Relaxed structures from a DFT study of Cr(CO)6 adsorbed on bare NiAl(110)

They can include metastable forms and reference structures, such as a clean host or a free molecule. Learned potentials proposed many of the starting structures, and made any amorphous part.

A slab (Al32C6CrNi32O6), relaxed in r2SCAN+rVV10 with the first 32 atoms held:
77
Lattice="11.4299 0 0 -5.7149 8.0822 0 0 0 27" pbc="T T F"
Al 1.429 0 5
Al 4.286 0 5
Al 7.144 0 5
Al 10.001 0 5
Ni 0 2.021 5
Ni 2.857 2.021 5
Ni 5.715 2.021 5
Ni 8.572 2.021 5
Al -1.429 4.041 5
Al 1.429 4.041 5
Al 4.286 4.041 5
Al 7.144 4.041 5
Ni -2.857 6.062 5
Ni 0 6.062 5
Ni 2.857 6.062 5
Ni 5.715 6.062 5
Ni 0 0 7.021
Ni 2.857 0 7.021
Ni 5.715 0 7.021
Ni 8.572 0 7.021
Al -1.429 2.021 7.021
Al 1.429 2.021 7.021
Al 4.286 2.021 7.021
Al 7.144 2.021 7.021
Ni -2.857 4.041 7.021
Ni 0 4.041 7.021
Ni 2.857 4.041 7.021
Ni 5.715 4.041 7.021
Al -4.286 6.062 7.021
Al -1.429 6.062 7.021
Al 1.429 6.062 7.021
Al 4.286 6.062 7.021
Ni 0.005 2.025 8.994
Ni 2.859 2.017 9.039
Ni 8.586 1.977 9.048
Al -1.43 4.039 9.018
Al 1.41 4.047 8.999
Al 4.286 4.039 9.025
Al 7.162 4.031 8.998
Ni -2.865 6.053 8.992
Ni 5.714 6.061 9.039
Al -4.287 8.081 9.005
Al 4.287 0.004 9.066
Ni 5.69 2.007 9.076
Ni -0.012 6.101 9.052
Ni 2.881 6.069 9.079
Al 1.43 8.08 9.057
Al 4.283 8.073 9.07
Ni 0.06 0.004 10.915
Ni -2.849 4.029 10.926
Ni -0.011 4.044 10.925
Ni 2.808 4.042 10.883
Ni 5.765 4.032 10.884
Ni -2.914 8.072 10.914
Al -1.382 2.041 11.107
Al 1.41 2.035 11.143
Al 7.172 2.061 11.054
Al -4.266 6.041 11.143
Al -1.481 6.031 11.101
Al 1.399 6.013 11.065
Ni -0.039 8.073 11.127
Ni 2.892 8.078 11.139
Al 4.216 2.11 11.228
Al 4.36 5.965 11.225
C 5.407 0.758 12.746
C 3.156 7.289 12.752
O 4.607 1.638 13.1
O 3.978 6.424 13.097
Cr 1.408 8.026 13.626
C 7.615 1.769 13.924
C 0.933 6.185 13.866
O 0.658 5.162 14.301
O 7.905 2.788 14.357
C 5.864 0.113 14.978
C 2.611 7.797 15.018
O 5.097 0.186 15.822
O 3.343 7.674 15.887

A slab (Al32C6CrNi32O6), relaxed in r2SCAN+rVV10 with the first 32 atoms held:
77
Lattice="11.4299 0 0 -5.7149 8.0822 0 0 0 27" pbc="T T F"
Al 1.429 0 5
Al 4.286 0 5
Al 7.144 0 5
Al 10.001 0 5
Ni 0 2.021 5
Ni 2.857 2.021 5
Ni 5.715 2.021 5
Ni 8.572 2.021 5
Al -1.429 4.041 5
Al 1.429 4.041 5
Al 4.286 4.041 5
Al 7.144 4.041 5
Ni -2.857 6.062 5
Ni 0 6.062 5
Ni 2.857 6.062 5
Ni 5.715 6.062 5
Ni 0 0 7.021
Ni 2.857 0 7.021
Ni 5.715 0 7.021
Ni 8.572 0 7.021
Al -1.429 2.021 7.021
Al 1.429 2.021 7.021
Al 4.286 2.021 7.021
Al 7.144 2.021 7.021
Ni -2.857 4.041 7.021
Ni 0 4.041 7.021
Ni 2.857 4.041 7.021
Ni 5.715 4.041 7.021
Al -4.286 6.062 7.021
Al -1.429 6.062 7.021
Al 1.429 6.062 7.021
Al 4.286 6.062 7.021
Al 1.429 0 9.042
Al 4.286 0 9.041
Al 7.143 0 9.042
Al 10.001 0.001 9.041
Ni -0.001 2.021 9.014
Ni 2.857 2.021 9.012
Ni 5.715 2.021 9.015
Ni 8.573 2.022 9.014
Al -1.429 4.042 9.044
Al 1.428 4.042 9.042
Al 4.286 4.042 9.04
Al 7.144 4.042 9.043
Ni -2.858 6.062 9.016
Ni 0 6.062 9.014
Ni 2.857 6.062 9.015
Ni 5.715 6.062 9.013
Ni 0 0.001 10.945
Ni 2.858 0.001 10.946
Ni 5.715 0.001 10.947
Ni 8.571 0.001 10.944
Ni -2.858 4.041 10.949
Ni 0.001 4.041 10.948
Ni 2.859 4.042 10.946
Ni 5.712 4.042 10.948
Al -1.43 2.021 11.146
Al 1.429 2.021 11.14
Al 4.285 2.021 11.134
Al 7.144 2.021 11.143
Al -1.429 6.062 11.143
Al 1.428 6.062 11.144
Al 4.287 6.064 11.14
Al 7.142 6.062 11.144
O 1.759 2.087 14.433
O 3.859 5.943 14.459
O 6.147 2.228 14.552
C 2.565 2.599 15.061
C 5.279 2.684 15.137
C 3.859 4.984 15.079
Cr 3.865 3.428 16.161
C 2.471 4.167 17.209
C 3.881 1.89 17.268
C 5.138 4.248 17.3
O 1.631 4.612 17.841
O 3.891 0.964 17.935
O 5.902 4.743 17.99

A slab (Al32C6CrNi32O6), relaxed in r2SCAN+rVV10 with the first 32 atoms held:
77
Lattice="11.4299 0 0 -5.7149 8.0822 0 0 0 27" pbc="T T F"
Al 1.429 0 5
Al 4.286 0 5
Al 7.144 0 5
Al 10.001 0 5
Ni 0 2.021 5
Ni 2.857 2.021 5
Ni 5.715 2.021 5
Ni 8.572 2.021 5
Al -1.429 4.041 5
Al 1.429 4.041 5
Al 4.286 4.041 5
Al 7.144 4.041 5
Ni -2.857 6.062 5
Ni 0 6.062 5
Ni 2.857 6.062 5
Ni 5.715 6.062 5
Ni 0 0 7.021
Ni 2.857 0 7.021
Ni 5.715 0 7.021
Ni 8.572 0 7.021
Al -1.429 2.021 7.021
Al 1.429 2.021 7.021
Al 4.286 2.021 7.021
Al 7.144 2.021 7.021
Ni -2.857 4.041 7.021
Ni 0 4.041 7.021
Ni 2.857 4.041 7.021
Ni 5.715 4.041 7.021
Al -4.286 6.062 7.021
Al -1.429 6.062 7.021
Al 1.429 6.062 7.021
Al 4.286 6.062 7.021
Al 1.429 0 9.041
Al 4.286 -0.001 9.042
Al 7.144 0.001 9.04
Al 10.001 0.001 9.042
Ni 0 2.022 9.015
Ni 2.858 2.021 9.011
Ni 5.715 2.021 9.015
Ni 8.571 2.022 9.013
Al -1.429 4.042 9.043
Al 1.429 4.042 9.042
Al 4.286 4.042 9.041
Al 7.144 4.042 9.043
Ni -2.858 6.062 9.015
Ni 0 6.062 9.012
Ni 2.858 6.062 9.014
Ni 5.715 6.062 9.013
Ni 0.001 0 10.946
Ni 2.857 0 10.946
Ni 5.717 0.001 10.945
Ni 8.57 0 10.944
Ni -2.857 4.041 10.948
Ni 0.001 4.04 10.948
Ni 2.858 4.041 10.948
Ni 5.712 4.041 10.948
Al 1.432 2.019 11.136
Al 4.285 2.02 11.139
Al 7.144 2.022 11.144
Al 9.999 2.019 11.142
Al -1.428 6.062 11.142
Al 1.428 6.062 11.138
Al 4.287 6.062 11.14
Al 7.143 6.061 11.144
O 4.45 1.879 14.464
O 0.31 3.279 14.498
O 3.657 6.148 14.464
C 3.822 2.601 15.089
C 1.26 3.474 15.101
C 3.326 5.247 15.083
Cr 2.802 3.781 16.162
C 1.791 4.963 17.245
C 2.297 2.326 17.266
C 4.319 4.075 17.259
O 1.994 1.448 17.93
O 5.233 4.253 17.92
O 1.182 5.679 17.892

A slab (Al32C6CrNi32O6), relaxed in r2SCAN+rVV10 with the first 32 atoms held:
77
Lattice="11.4299 0 0 -5.7149 8.0822 0 0 0 27" pbc="T T F"
Al 1.429 0 5
Al 4.286 0 5
Al 7.144 0 5
Al 10.001 0 5
Ni 0 2.021 5
Ni 2.857 2.021 5
Ni 5.715 2.021 5
Ni 8.572 2.021 5
Al -1.429 4.041 5
Al 1.429 4.041 5
Al 4.286 4.041 5
Al 7.144 4.041 5
Ni -2.857 6.062 5
Ni 0 6.062 5
Ni 2.857 6.062 5
Ni 5.715 6.062 5
Ni 0 0 7.021
Ni 2.857 0 7.021
Ni 5.715 0 7.021
Ni 8.572 0 7.021
Al -1.429 2.021 7.021
Al 1.429 2.021 7.021
Al 4.286 2.021 7.021
Al 7.144 2.021 7.021
Ni -2.857 4.041 7.021
Ni 0 4.041 7.021
Ni 2.857 4.041 7.021
Ni 5.715 4.041 7.021
Al -4.286 6.062 7.021
Al -1.429 6.062 7.021
Al 1.429 6.062 7.021
Al 4.286 6.062 7.021
Al 1.43 0.012 8.995
Al 7.139 0 8.996
Al 10.01 0.011 9.027
Ni 2.868 2.044 9.034
Ni 5.707 2.037 9.008
Ni 8.571 2.023 9.027
Al -1.437 4.048 9.048
Al 7.133 4.04 9.01
Ni 5.718 6.044 9.019
Ni -2.888 6.072 8.979
Al -1.427 8.064 9.012
Ni 0.004 2.051 9.112
Al 1.455 4.044 9.119
Al 4.268 4.049 9.051
Ni 0.043 6.032 9.082
Ni 2.858 6.053 9.05
Ni 2.812 0.001 10.911
Ni 0.071 0.054 10.909
Ni 8.487 4.046 10.91
Ni 0.043 8.027 10.906
Ni 2.797 8.064 10.901
Ni 5.702 4.061 11.015
Al -1.509 6.091 11.047
Al 4.327 1.863 11.057
Al 7.122 1.992 11.113
Al 1.509 2.084 11.135
Ni -0.147 4.033 11.081
Al -4.287 6.086 11.149
Al 4.337 6.214 11.085
Al 9.901 1.93 11.229
Al 1.478 5.999 11.228
Ni 3.195 4.036 11.319
C 4.726 3.807 12.549
C -0.356 3.288 12.812
O -1.187 2.415 13.087
Cr 1.167 4.316 13.369
O 4.852 3.668 13.706
C 0.242 5.93 13.691
C 2.114 2.717 13.794
C 2.62 5.341 14.031
O -0.31 6.85 14.103
O 2.619 1.817 14.299
O 3.399 6.023 14.519
C 0.494 3.975 15.048
O 0.038 3.741 16.07

A slab (Al32C6CrNi32O6), relaxed in r2SCAN+rVV10 with the first 32 atoms held:
77
Lattice="11.4299 0 0 -5.7149 8.0822 0 0 0 27" pbc="T T F"
Al 1.429 0 5
Al 4.286 0 5
Al 7.144 0 5
Al 10.001 0 5
Ni 0 2.021 5
Ni 2.857 2.021 5
Ni 5.715 2.021 5
Ni 8.572 2.021 5
Al -1.429 4.041 5
Al 1.429 4.041 5
Al 4.286 4.041 5
Al 7.144 4.041 5
Ni -2.857 6.062 5
Ni 0 6.062 5
Ni 2.857 6.062 5
Ni 5.715 6.062 5
Ni 0 0 7.021
Ni 2.857 0 7.021
Ni 5.715 0 7.021
Ni 8.572 0 7.021
Al -1.429 2.021 7.021
Al 1.429 2.021 7.021
Al 4.286 2.021 7.021
Al 7.144 2.021 7.021
Ni -2.857 4.041 7.021
Ni 0 4.041 7.021
Ni 2.857 4.041 7.021
Ni 5.715 4.041 7.021
Al -4.286 6.062 7.021
Al -1.429 6.062 7.021
Al 1.429 6.062 7.021
Al 4.286 6.062 7.021
Al 10.008 0.007 9.038
Ni 2.873 1.983 9.022
Ni 5.706 2.008 8.977
Al 1.446 4.03 9.003
Al 4.284 4.048 9.001
Al 7.125 4.051 9.022
Ni -2.844 6.047 9.007
Ni 2.855 6.073 8.99
Al -1.427 8.061 9.014
Al 1.428 8.071 9.007
Ni -0.007 1.994 9.063
Ni 8.565 2.039 9.074
Al -1.447 4.031 9.137
Ni -0.031 6.035 9.06
Ni 5.74 6.109 9.088
Al -4.282 8.078 9.057
Ni 8.563 0.011 10.922
Ni 2.931 0.091 10.948
Ni 2.891 4.044 10.932
Ni 5.647 4.03 10.928
Ni 0.002 8.004 10.901
Ni 11.382 0.033 11.137
Al 7.019 1.88 11.124
Al 1.514 2.016 11.094
Al 4.304 2.021 11.132
Al -1.433 2.052 11.126
Ni 8.239 3.845 11.113
Ni 0.267 4.022 11.063
Al 4.251 6.05 11.112
Al 7.141 6.037 11.136
Al -1.422 6.016 11.194
Al 1.493 6.089 11.154
C -1.456 4.013 11.77
O -2.883 6.543 12.165
C -5.491 8.053 12.869
Cr -2.46 4.792 13.461
C 7.169 4.226 13.633
O 6.152 3.857 14.034
C -0.727 5.273 14.044
O -5.341 7.994 14.003
C -2.09 3.207 14.287
O 0.295 5.478 14.52
O 9.588 2.177 14.738
C -2.937 5.774 14.991
O -3.22 6.367 15.926

A slab (Al32C6CrNi32O6), relaxed in r2SCAN+rVV10 with the first 32 atoms held:
77
Lattice="11.4299 0 0 -5.7149 8.0822 0 0 0 27" pbc="T T F"
Al 1.429 0 5
Al 4.286 0 5
Al 7.144 0 5
Al 10.001 0 5
Ni 0 2.021 5
Ni 2.857 2.021 5
Ni 5.715 2.021 5
Ni 8.572 2.021 5
Al -1.429 4.041 5
Al 1.429 4.041 5
Al 4.286 4.041 5
Al 7.144 4.041 5
Ni -2.857 6.062 5
Ni 0 6.062 5
Ni 2.857 6.062 5
Ni 5.715 6.062 5
Ni 0 0 7.021
Ni 2.857 0 7.021
Ni 5.715 0 7.021
Ni 8.572 0 7.021
Al -1.429 2.021 7.021
Al 1.429 2.021 7.021
Al 4.286 2.021 7.021
Al 7.144 2.021 7.021
Ni -2.857 4.041 7.021
Ni 0 4.041 7.021
Ni 2.857 4.041 7.021
Ni 5.715 4.041 7.021
Al -4.286 6.062 7.021
Al -1.429 6.062 7.021
Al 1.429 6.062 7.021
Al 4.286 6.062 7.021
Al 1.429 0.002 9.003
Al 4.287 0.004 9.009
Al 7.14 0.007 9.01
Ni 2.857 2.045 9.018
Ni 5.724 2.048 9.037
Ni 8.587 2.03 9.025
Al 7.128 4.043 9.039
Ni 5.728 6.04 9.043
Ni -2.867 6.067 8.981
Ni 2.839 6.056 9.036
Al 4.288 8.073 9.018
Ni -0.026 2.027 9.095
Al -1.412 4.049 9.056
Al 1.424 4.042 9.059
Al 4.289 4.05 9.071
Ni 0.022 6.056 9.055
Ni 0.021 0.002 10.906
Ni 2.853 0.008 10.912
Ni 8.551 4.042 10.896
Ni 0.001 8.068 10.908
Ni 2.84 8.059 10.907
Ni 2.857 4.032 11
Al 1.467 2 11.096
Al 4.295 1.974 11.069
Al 7.158 1.964 11.094
Ni -0.042 4.026 11.088
Al -4.256 6.105 11.111
Al -1.477 6.085 11.071
Al 4.291 6.105 11.078
Ni 5.74 4.034 11.161
Al 1.438 6.067 11.226
Al 9.929 1.938 11.27
C -0.217 3.292 12.85
C 5.833 3.97 12.906
O -1.073 2.448 13.123
Cr 1.31 4.346 13.351
C 2.509 2.898 13.615
C 0.347 5.911 13.791
C 2.798 5.368 13.905
O 5.911 3.921 14.048
O 3.258 2.139 14.056
O -0.202 6.81 14.247
O 3.669 5.98 14.335
C 0.797 3.877 15.053
O 0.438 3.559 16.092

A slab (Al32C6CrNi32O6), relaxed in rev-vdW-DF2 with the first 32 atoms held:
77
Lattice="11.5225 0 0 -5.7612 8.1476 0 0 0 27.2187" pbc="T T F"
Al 1.441 0 5.04
Al 4.321 0 5.04
Al 7.202 0 5.04
Al 10.082 0 5.04
Ni 0 2.037 5.04
Ni 2.88 2.037 5.04
Ni 5.761 2.037 5.04
Ni 8.641 2.037 5.04
Al -1.441 4.074 5.04
Al 1.441 4.074 5.04
Al 4.321 4.074 5.04
Al 7.202 4.074 5.04
Ni -2.88 6.111 5.04
Ni 0 6.111 5.04
Ni 2.88 6.111 5.04
Ni 5.761 6.111 5.04
Ni 0 0 7.078
Ni 2.88 0 7.078
Ni 5.761 0 7.078
Ni 8.641 0 7.078
Al -1.441 2.037 7.078
Al 1.441 2.037 7.078
Al 4.321 2.037 7.078
Al 7.202 2.037 7.078
Ni -2.88 4.074 7.078
Ni 0 4.074 7.078
Ni 2.88 4.074 7.078
Ni 5.761 4.074 7.078
Al -4.321 6.111 7.078
Al -1.441 6.111 7.078
Al 1.441 6.111 7.078
Al 4.321 6.111 7.078
Al 1.44 0.002 9.077
Al 7.201 0.003 9.131
Ni 0.003 2.042 9.063
Ni 2.883 2.037 9.11
Ni 5.739 2.031 9.149
Ni 8.655 1.995 9.123
Al -1.44 4.077 9.091
Al 1.419 4.08 9.072
Al 4.32 4.077 9.093
Al 7.223 4.073 9.072
Ni -2.882 6.112 9.064
Ni 2.903 6.124 9.149
Ni 5.759 6.116 9.109
Ni -0.013 6.158 9.121
Al 4.314 8.141 9.149
Al 4.329 0.012 9.15
Ni 0.06 0.012 11.002
Ni -2.864 4.076 11.017
Ni -0.015 4.081 11.018
Ni 2.835 4.083 10.971
Ni 5.806 4.075 10.97
Ni -2.941 8.143 11.003
Al 1.412 6.062 11.149
Ni 5.744 0.002 11.236
Ni 8.66 0.012 11.232
Al -1.392 2.062 11.209
Al 1.423 2.059 11.248
Al 7.23 2.096 11.151
Al -4.304 6.097 11.248
Al -1.486 6.095 11.212
Al 4.245 2.134 11.321
Al 4.394 6.023 11.324
C 5.49 0.799 12.872
C 3.156 7.374 12.872
O 4.659 1.67 13.206
O 3.98 6.497 13.208
Cr 7.21 0.026 13.764
C 7.708 1.864 14.009
C 0.947 6.341 14.03
O 7.998 2.899 14.428
O 0.656 5.309 14.454
C 5.983 0.243 15.148
C 2.686 7.972 15.141
O 5.236 0.349 16.018
O 3.436 7.87 16.008

A slab (Al32C6CrNi32O6), relaxed in vdW-DF2 with the first 32 atoms held:
77
Lattice="11.7522 0 0 -5.8761 8.3101 0 0 0 27.7614" pbc="T T F"
Al 1.469 0 5.141
Al 4.407 0 5.141
Al 7.346 0 5.141
Al 10.283 0 5.141
Ni 0 2.078 5.141
Ni 2.938 2.078 5.141
Ni 5.876 2.078 5.141
Ni 8.814 2.078 5.141
Al -1.469 4.155 5.141
Al 1.469 4.155 5.141
Al 4.407 4.155 5.141
Al 7.346 4.155 5.141
Ni -2.938 6.233 5.141
Ni 0 6.233 5.141
Ni 2.938 6.233 5.141
Ni 5.876 6.233 5.141
Ni 0 0 7.219
Ni 2.938 0 7.219
Ni 5.876 0 7.219
Ni 8.814 0 7.219
Al -1.469 2.078 7.219
Al 1.469 2.078 7.219
Al 4.407 2.078 7.219
Al 7.346 2.078 7.219
Ni -2.938 4.155 7.219
Ni 0 4.155 7.219
Ni 2.938 4.155 7.219
Ni 5.876 4.155 7.219
Al -4.407 6.233 7.219
Al -1.469 6.233 7.219
Al 1.469 6.233 7.219
Al 4.407 6.233 7.219
Ni -0.004 2.07 9.24
Ni -2.933 6.242 9.24
Al 1.469 0.001 9.264
Al 7.345 0.001 9.34
Ni 8.828 2.045 9.258
Ni 2.949 2.068 9.273
Ni 5.843 2.068 9.321
Al 1.454 4.143 9.264
Al -1.468 4.156 9.279
Al 4.407 4.156 9.27
Al 7.361 4.169 9.263
Ni 2.971 6.245 9.322
Ni 5.866 6.245 9.273
Ni -0.013 6.267 9.257
Al 4.435 0.009 9.375
Al 4.38 8.303 9.374
Ni 0.066 0.006 11.238
Ni -0.024 4.14 11.248
Ni -2.913 4.174 11.247
Ni 2.929 4.158 11.209
Ni 5.885 4.156 11.209
Ni -3.003 8.308 11.238
Al 7.38 2.173 11.307
Al 1.434 6.141 11.307
Al -1.436 2.091 11.447
Al -1.5 6.224 11.448
Ni 8.776 0.035 11.54
Al 1.46 2.099 11.486
Al 7.354 6.215 11.486
Ni 0.04 8.281 11.541
Al 4.324 2.165 11.61
Al 4.49 6.148 11.611
C 5.71 0.775 13.278
C 3.109 7.546 13.277
O 4.841 1.647 13.492
O 3.974 6.67 13.492
Cr 7.351 0.011 14.377
C 7.98 1.863 14.521
C 0.845 6.471 14.531
O 8.344 2.929 14.771
O 0.481 5.406 14.784
C 6.077 0.349 15.794
C 2.754 7.991 15.79
O 5.315 0.537 16.636
O 3.52 7.808 16.63

A slab (Al32C6CrNi32O6), relaxed in rev-vdW-DF2 with the first 32 atoms held:
77
Lattice="11.5225 0 0 -5.7612 8.1476 0 0 0 27.2187" pbc="T T F"
Al 1.441 0 5.04
Al 4.321 0 5.04
Al 7.202 0 5.04
Al 10.082 0 5.04
Ni 0 2.037 5.04
Ni 2.88 2.037 5.04
Ni 5.761 2.037 5.04
Ni 8.641 2.037 5.04
Al -1.441 4.074 5.04
Al 1.441 4.074 5.04
Al 4.321 4.074 5.04
Al 7.202 4.074 5.04
Ni -2.88 6.111 5.04
Ni 0 6.111 5.04
Ni 2.88 6.111 5.04
Ni 5.761 6.111 5.04
Ni 0 0 7.078
Ni 2.88 0 7.078
Ni 5.761 0 7.078
Ni 8.641 0 7.078
Al -1.441 2.037 7.078
Al 1.441 2.037 7.078
Al 4.321 2.037 7.078
Al 7.202 2.037 7.078
Ni -2.88 4.074 7.078
Ni 0 4.074 7.078
Ni 2.88 4.074 7.078
Ni 5.761 4.074 7.078
Al -4.321 6.111 7.078
Al -1.441 6.111 7.078
Al 1.441 6.111 7.078
Al 4.321 6.111 7.078
Ni 5.755 2.025 9.042
Al 10.089 0.008 9.111
Ni -0.013 2.012 9.137
Ni 2.894 2.001 9.088
Ni 8.64 2.06 9.148
Al 1.46 4.065 9.073
Al 4.318 4.081 9.074
Al 7.185 4.083 9.101
Ni -2.866 6.097 9.081
Ni -0.04 6.081 9.136
Ni 2.879 6.125 9.055
Al -4.319 8.146 9.133
Al -1.437 8.131 9.085
Al 1.44 8.137 9.08
Al -1.461 4.065 9.216
Ni 5.789 6.165 9.161
Ni 8.633 0.009 11.011
Ni 2.96 0.111 11.027
Ni 2.913 4.078 11.023
Ni 5.688 4.062 11.015
Ni -0.001 8.061 10.992
Ni 0.275 4.052 11.142
Ni 11.464 0.033 11.233
Al 7.07 1.887 11.227
Al 1.526 2.032 11.192
Al 4.342 2.042 11.24
Al -1.446 2.067 11.223
Ni 8.295 3.869 11.224
Al 4.283 6.095 11.215
Al 7.18 6.08 11.227
Al -1.43 6.069 11.301
Al 1.507 6.138 11.256
C -1.465 4.042 11.853
O -2.927 6.589 12.252
C -5.539 8.117 12.98
Cr -2.425 4.869 13.549
C 7.321 4.211 13.734
C -0.704 5.444 14.092
O -5.394 8.062 14.122
O 6.321 3.795 14.159
C -1.967 3.314 14.401
O 0.32 5.705 14.563
O 9.857 2.304 14.885
C -2.926 5.824 15.096
O -3.226 6.398 16.049

A slab (Al32C6CrNi32O6), relaxed in vdW-DF2 with the first 32 atoms held:
77
Lattice="11.7522 0 0 -5.8761 8.3101 0 0 0 27.7614" pbc="T T F"
Al 1.469 0 5.141
Al 4.407 0 5.141
Al 7.346 0 5.141
Al 10.283 0 5.141
Ni 0 2.078 5.141
Ni 2.938 2.078 5.141
Ni 5.876 2.078 5.141
Ni 8.814 2.078 5.141
Al -1.469 4.155 5.141
Al 1.469 4.155 5.141
Al 4.407 4.155 5.141
Al 7.346 4.155 5.141
Ni -2.938 6.233 5.141
Ni 0 6.233 5.141
Ni 2.938 6.233 5.141
Ni 5.876 6.233 5.141
Ni 0 0 7.219
Ni 2.938 0 7.219
Ni 5.876 0 7.219
Ni 8.814 0 7.219
Al -1.469 2.078 7.219
Al 1.469 2.078 7.219
Al 4.407 2.078 7.219
Al 7.346 2.078 7.219
Ni -2.938 4.155 7.219
Ni 0 4.155 7.219
Ni 2.938 4.155 7.219
Ni 5.876 4.155 7.219
Al -4.407 6.233 7.219
Al -1.469 6.233 7.219
Al 1.469 6.233 7.219
Al 4.407 6.233 7.219
Ni 2.945 2.045 9.246
Ni 5.87 2.058 9.206
Ni -2.925 6.215 9.243
Ni 2.941 6.25 9.219
Al 10.304 0.003 9.316
Ni -0.012 2.049 9.313
Ni 8.825 2.089 9.315
Al 1.489 4.151 9.263
Al 4.406 4.163 9.255
Al 7.331 4.156 9.291
Ni -0.065 6.193 9.313
Ni 5.924 6.293 9.347
Al -4.404 8.307 9.342
Al -1.47 8.293 9.277
Al 1.464 8.291 9.27
Al -1.494 4.138 9.395
Ni 8.802 0.003 11.242
Ni 5.791 4.128 11.242
Ni -0.015 8.176 11.234
Ni 3.033 0.142 11.266
Ni 2.984 4.158 11.253
Al 1.577 2.074 11.415
Ni 0.311 4.121 11.392
Al 4.369 6.208 11.446
Ni 11.687 0.027 11.544
Al 7.183 1.889 11.457
Al -1.463 2.107 11.457
Al 4.433 2.08 11.491
Ni 8.444 3.885 11.456
Al 7.306 6.165 11.458
Al 1.553 6.251 11.487
Al -1.47 6.128 11.555
C -1.5 4.084 12.063
O -2.996 6.61 12.464
C -5.66 8.262 13.334
Cr -2.426 4.907 13.941
C 7.53 4.178 14.157
C -0.669 5.606 14.407
O -5.516 8.197 14.475
O 6.532 3.744 14.562
C -1.866 3.354 14.838
O 0.349 5.948 14.839
O -1.504 2.364 15.326
C -2.962 5.95 15.476
O -3.287 6.59 16.379
